Relaxed structures: P-3m1 MgI2(0001) on Pa-3 SrN2O6(111)

7 cells of MgI2(0001) on 1 of SrN2O6(111), with [1-540] along [10-1]; the film is strained by −1.2% and −1.2% in the plane and +0.8% along its normal. The learned potential PET-MAD placed the film on the substrate, for up to three pairs of terminations. DFT then relaxed up to 6 Å on each side of the interface, with the rest of the substrate held and the rest of the film rigid, and the same atoms of each slab alone.

The interface (42 I, 21 Mg, 40 N, 120 O and 20 Sr atoms), relaxed in r2SCAN+rVV10:
243
Lattice="10.8668 0 0 -5.4334 9.411 0 0 0 56" pbc="T T F"
O -0.435 4.435 7.033
O 1.803 6.835 7.034
O -1.39 7.548 7.041
O 3.215 0.15 7.07
O 9.084 2.728 7.069
O 3.958 6.554 7.083
N -1.194 3.676 7.632
N 2.841 6.573 7.64
N -1.676 8.588 7.634
N 5.423 3.137 8.847
O 4.313 3.709 8.833
N 10.862 0.001 8.871
O 0.133 1.245 8.864
O 5.485 1.887 8.854
O -1.384 3.849 8.882
O 6.475 3.813 8.871
O 2.78 6.302 8.886
O -4.432 8.673 8.89
O -1.418 8.677 8.88
O 4.282 8.912 8.883
Sr 0.001 6.27 8.956
Sr 2.748 1.503 9.2
Sr 8.182 1.635 9.209
Sr 5.358 6.277 9.21
O 1.436 3.828 9.41
O -2.846 6.251 9.411
O 1.385 8.742 9.407
N 1.74 4.094 10.591
N -2.757 5.862 10.593
N 1.01 8.867 10.592
O -1.647 5.758 11.147
O 6.731 0.505 11.225
O 2.517 3.327 11.225
O 1.282 5.104 11.156
O 7.064 5.58 11.236
O 0.363 7.965 11.157
O 1.636 0.548 11.487
O 3.798 0.615 11.457
O 9.589 1.15 11.487
O 8.439 2.986 11.461
O 4.064 5.812 11.464
O 5.077 7.727 11.492
N 2.731 0.372 12.066
N 9.182 2.183 12.063
N 4.389 6.857 12.066
O -1.352 2.412 13.244
O 4.021 7.034 13.244
O -2.668 9.376 13.244
O 4.319 2.55 13.438
O 6.499 2.466 13.438
N 5.433 3.137 13.437
O 5.482 4.396 13.438
Sr 0 0 13.585
Sr 5.433 0 13.585
Sr -2.717 4.705 13.585
Sr 2.717 4.705 13.585
O -0.048 5.015 13.732
N 0 6.274 13.733
O -1.066 6.945 13.732
O 1.114 6.861 13.732
O 8.102 0.035 13.926
O 1.413 2.377 13.926
O 6.786 6.999 13.926
N 1.026 2.545 15.113
N -3.743 7.25 15.113
N 2.717 9.027 15.113
O 0.299 1.678 15.666
O 1.364 3.58 15.745
O -3.015 6.439 15.745
O -4.129 8.313 15.666
O 1.651 8.803 15.745
O 3.831 8.831 15.666
O 5.135 1.459 15.94
O -1.651 3.745 15.861
O 7.036 3.717 15.94
O 4.129 4.235 15.94
O 3.015 6.109 15.861
O -1.364 8.968 15.861
N 4.407 0.592 16.493
N 8.15 3.521 16.493
N 3.743 5.298 16.493
O 4.021 0.76 17.68
O 8.198 3.102 17.68
O 4.081 5.549 17.68
O 1.066 5.603 17.875
O -1.114 5.687 17.875
N 0 6.274 17.874
O 0.048 7.532 17.875
Sr 0 3.137 18.021
Sr 5.433 3.137 18.021
Sr -2.717 7.843 18.021
Sr 2.717 7.843 18.021
N 0 0 18.169
O 1.114 0.587 18.168
O 9.801 0.671 18.168
O 5.385 8.152 18.168
O 6.786 0.725 18.362
O 2.668 3.172 18.362
O 6.846 5.514 18.362
N 7.124 0.976 19.549
N 2.717 2.753 19.549
N 6.46 5.682 19.549
O 6.737 2.039 20.103
O 3.831 2.557 20.103
O 5.732 4.815 20.103
O 7.851 0.165 20.182
O 1.651 2.529 20.182
O 6.798 6.717 20.182
O -1.364 2.694 20.297
O 3.783 6.882 20.297
O -2.418 9.245 20.297
O -0.299 4.596 20.376
O 1.603 6.854 20.376
O -1.304 7.372 20.376
N -1.026 3.729 20.93
N 2.717 6.658 20.93
N -1.691 8.435 20.93
O -1.413 3.897 22.117
O 2.765 6.239 22.117
O -1.352 8.686 22.117
N 0 0 22.31
O 0.048 1.259 22.311
O -4.368 8.74 22.311
O 4.319 8.823 22.311
Sr 2.717 1.569 22.458
Sr 8.15 1.569 22.458
Sr 0 6.274 22.458
Sr 5.433 6.274 22.458
O 5.385 1.878 22.604
N 5.433 3.137 22.605
O 6.548 3.724 22.604
O 4.368 3.808 22.604
O 1.352 3.862 22.799
O -2.765 6.309 22.799
O 1.413 8.651 22.799
N 1.68 4.09 23.984
N -2.731 5.906 23.983
N 1.053 8.82 23.984
O 6.794 0.461 24.586
O 2.438 3.296 24.584
O 1.251 5.115 24.568
O 7.072 5.643 24.583
O -1.625 5.769 24.563
O 0.383 7.934 24.569
O 3.811 0.656 24.77
O 8.404 2.959 24.772
O 4.101 5.788 24.772
O 1.646 0.536 24.863
O 9.585 1.142 24.859
O 5.085 7.718 24.862
N 2.757 0.401 25.413
N 9.15 2.169 25.413
N 4.415 6.826 25.416
O 2.833 0.011 26.599
O 9.451 2.431 26.599
O 4.045 6.95 26.604
Sr 2.676 4.657 26.829
Sr -2.718 4.761 26.826
Sr 0.069 9.382 26.831
O 4.393 2.445 27.007
O 6.561 2.563 27.013
N 5.443 3.129 27.017
O 5.374 4.38 27.006
O 1.39 2.408 27.118
O -4.025 6.997 27.112
Sr -5.423 9.405 27.054
O 2.66 9.393 27.111
O -0.064 5.014 27.319
N 0.01 6.266 27.326
O 1.13 6.829 27.318
O -1.037 6.955 27.317
N 8.044 0.253 28.358
N 1.66 2.314 28.363
N 6.628 6.816 28.358
O 6.928 0.334 28.912
O 2.295 3.239 28.913
O 7.116 5.806 28.907
O 9.1 0.428 28.981
O 1.288 1.309 28.982
O 5.948 7.644 28.979
I 3.896 1.315 31.792
I 7.784 2.675 31.792
I 0.763 4.013 31.839
I 4.658 5.363 31.792
I -2.298 6.725 31.844
I 1.579 8.025 31.84
I -5.419 9.393 31.89
Mg 8.563 0.432 33.52
Mg 1.564 1.764 33.521
Mg 5.447 3.119 33.459
Mg -1.541 4.463 33.523
Mg 2.337 5.801 33.523
Mg 6.215 7.157 33.519
Mg -0.756 8.498 33.523
I 6.227 0.894 35.177
I -0.772 2.23 35.215
I 3.132 3.558 35.178
I 6.987 4.904 35.177
I 0.01 6.254 35.217
I 3.89 7.585 35.211
I -3.078 8.945 35.212
I 3.899 1.316 38.763
I 7.78 2.66 38.763
I 0.794 4.005 38.763
I 4.675 5.349 38.763
I -2.31 6.694 38.763
I 1.571 8.038 38.763
I -5.415 9.383 38.763
Mg 8.556 0.42 40.442
Mg 1.571 1.764 40.442
Mg 5.452 3.109 40.442
Mg -1.534 4.453 40.442
Mg 2.347 5.797 40.442
Mg 6.228 7.142 40.442
Mg -0.758 8.486 40.442
I 6.228 0.868 42.122
I -0.758 2.212 42.122
I 3.123 3.557 42.122
I 7.004 4.901 42.122
I 0.018 6.246 42.122
I 3.899 7.59 42.122
I -3.087 8.934 42.122
I 3.896 1.312 45.645
I 7.777 2.657 45.645
I 0.791 4.001 45.645
I 4.672 5.346 45.645
I -2.313 6.69 45.645
I 1.568 8.035 45.645
I 5.449 9.379 45.645
Mg 8.553 0.415 47.32
Mg 1.567 1.76 47.32
Mg 5.448 3.104 47.32
Mg -1.538 4.448 47.32
Mg 2.343 5.793 47.32
Mg 6.224 7.137 47.32
Mg -0.762 8.482 47.32
I 6.225 0.865 48.991
I -0.761 2.209 48.991
I 3.12 3.554 48.991
I 7.001 4.898 48.991
I 0.015 6.242 48.991
I 3.896 7.587 48.991
I -3.09 8.931 48.991

The strained slab of P-3m1 MgI2(0001) alone (42 I and 21 Mg atoms), relaxed in r2SCAN+rVV10:
63
Lattice="10.8668 0 0 -5.4334 9.411 0 0 0 30.24" pbc="T T F"
I 3.894 1.31 6.568
I 7.775 2.655 6.568
I 0.789 3.999 6.568
I 4.67 5.344 6.568
I -2.316 6.688 6.568
I 1.565 8.033 6.568
I 5.446 9.377 6.568
Mg 8.551 0.415 8.24
Mg 1.566 1.759 8.24
Mg 5.447 3.103 8.24
Mg -1.539 4.448 8.24
Mg 2.342 5.792 8.24
Mg 6.223 7.137 8.24
Mg -0.763 8.481 8.24
I 6.222 0.861 9.916
I -0.763 2.206 9.916
I 3.118 3.55 9.916
I 6.999 4.895 9.916
I 0.013 6.239 9.916
I 3.894 7.583 9.916
I -3.092 8.928 9.916
I 3.895 1.313 13.444
I 7.776 2.657 13.444
I 0.79 4.002 13.444
I 4.671 5.346 13.444
I -2.315 6.691 13.444
I 1.566 8.035 13.444
I 5.447 9.38 13.444
Mg 8.552 0.417 15.123
Mg 1.566 1.761 15.123
Mg 5.447 3.106 15.123
Mg -1.538 4.45 15.123
Mg 2.343 5.794 15.123
Mg 6.224 7.139 15.123
Mg -0.762 8.483 15.123
I 6.224 0.865 16.803
I -0.762 2.209 16.803
I 3.119 3.554 16.803
I 7 4.898 16.803
I 0.014 6.242 16.803
I 3.895 7.587 16.803
I -3.091 8.931 16.803
I 3.892 1.309 20.326
I 7.773 2.654 20.326
I 0.787 3.998 20.326
I 4.668 5.343 20.326
I -2.318 6.687 20.326
I 1.563 8.031 20.326
I 5.444 9.376 20.326
Mg 8.548 0.412 22.001
Mg 1.563 1.756 22.001
Mg 5.444 3.101 22.001
Mg -1.542 4.445 22.001
Mg 2.339 5.79 22.001
Mg 6.22 7.134 22.001
Mg -0.766 8.479 22.001
I 6.221 0.862 23.672
I -0.765 2.206 23.672
I 3.116 3.55 23.672
I 6.997 4.895 23.672
I 0.011 6.239 23.672
I 3.892 7.584 23.672
I -3.094 8.928 23.672
